Relaxed crystal structures

Ag8SF6 (R-3), relaxed in r2SCAN:
{"group": "R-3", "cell": {"a": 9.151, "c": 9.879}, "sites": [["Ag", "6c", 0, 0, 0.3502], ["Ag", "18f", 0.0204, 0.2249, 0.1441], ["S", "3a", 0, 0, 0], ["F", "18f", 0.0227, 0.2583, 0.6162]]}

Ca2Mg6SnN6 (R-3), relaxed in r2SCAN:
{"group": "R-3", "cell": {"a": 6.146, "c": 18.513}, "sites": [["Sn", "3a", 0, 0, 0], ["Ca", "6c", 0, 0, 0.3312], ["Mg", "18f", 0.344, 0.0059, 0.2135], ["N", "18f", 0.3452, 0.0032, 0.0922]]}

Ca2Mg6SnP6 (R-3), relaxed in r2SCAN:
{"group": "R-3", "cell": {"a": 7.364, "c": 20.793}, "sites": [["Sn", "3a", 0, 0, 0], ["Ca", "6c", 0, 0, 0.3333], ["Mg", "18f", 0.3388, 0.0042, 0.2121], ["P", "18f", 0.3372, 0.0008, 0.0848]]}

CaSn2(OH)6 (R-3), relaxed in r2SCAN:
{"group": "R-3", "cell": {"a": 5.509, "c": 22.891}, "sites": [["Ca", "3a", 0, 0, 0], ["Sn", "6c", 0, 0, 0.221], ["O", "18f", 0.3624, 0.0174, 0.0575], ["H", "18f", 0.4557, -0.0812, 0.0442]]}

CaSn2(OH)6 (R-3), relaxed in r2SCAN:
{"group": "R-3", "cell": {"a": 7.541, "c": 11.772}, "sites": [["Ca", "3a", 0, 0, 0], ["Sn", "6c", 0, 0, 0.2667], ["O", "18f", 0.1419, 0.2432, 0.1484], ["H", "18f", 0.2874, 0.3375, 0.164]]}

Sr2CaSn6N6 (R-3), relaxed in r2SCAN:
{"group": "R-3", "cell": {"a": 5.915, "c": 28.594}, "sites": [["Ca", "3a", 0, 0, 0], ["Sr", "6c", 0, 0, 0.3333], ["Sn", "18f", 0.668, 0, 0.1001], ["N", "18f", 0.3251, 0, 0.0573]]}

Na6BaSn2O6 (R-3), relaxed in r2SCAN:
{"group": "R-3", "cell": {"a": 6.506, "c": 20.038}, "sites": [["Ba", "3a", 0, 0, 0], ["Sn", "6c", 0, 0, 0.3749], ["Na", "18f", 0.2698, -0.0011, 0.2117], ["O", "18f", 0.2792, -0.0776, 0.0925]]}

(H3O)2TeCl6 (R-3), relaxed in r2SCAN:
{"group": "R-3", "cell": {"a": 7.425, "c": 16.98}, "sites": [["Te", "3a", 0, 0, 0], ["O", "6c", 0, 0, 0.2774], ["Cl", "18f", 0.2562, -0.0442, 0.0878], ["H", "18f", 0.5296, 0.2116, 0.0721]]}

Li6Ca2SnS6 (R-3), relaxed in r2SCAN:
{"group": "R-3", "cell": {"a": 7.019, "c": 19.904}, "sites": [["Sn", "3a", 0, 0, 0], ["Ca", "6c", 0, 0, 0.3333], ["Li", "18f", 0.3421, 0.0062, 0.2083], ["S", "18f", 0.3415, 0.0011, 0.0844]]}

Li6Mg2SnS6 (R-3), relaxed in r2SCAN:
{"group": "R-3", "cell": {"a": 6.842, "c": 19.162}, "sites": [["Sn", "3a", 0, 0, 0], ["Mg", "6c", 0, 0, 0.3326], ["Li", "18f", 0.351, 0.0107, 0.2097], ["S", "18f", 0.3561, 0.0034, 0.0804]]}

Li6Mg2GeS6 (R-3), relaxed in r2SCAN:
{"group": "R-3", "cell": {"a": 6.738, "c": 18.938}, "sites": [["Ge", "3a", 0, 0, 0], ["Mg", "6c", 0, 0, 0.3331], ["Li", "18f", 0.3446, 0.0077, 0.2102], ["S", "18f", 0.3446, 0.0019, 0.0789]]}

Li6Mg2SnSe6 (R-3), relaxed in r2SCAN:
{"group": "R-3", "cell": {"a": 7.172, "c": 20.089}, "sites": [["Sn", "3a", 0, 0, 0], ["Mg", "6c", 0, 0, 0.333], ["Li", "18f", 0.3517, 0.0118, 0.2095], ["Se", "18f", 0.3546, 0.0035, 0.0798]]}

BaSn2(OH)6 (R-3), relaxed in r2SCAN:
{"group": "R-3", "cell": {"a": 5.48, "c": 24.157}, "sites": [["Ba", "3a", 0, 0, 0], ["Sn", "6c", 0, 0, 0.2127], ["O", "18f", 0.3986, -0.0052, 0.0689], ["H", "18f", 0.4896, -0.119, 0.0689]]}
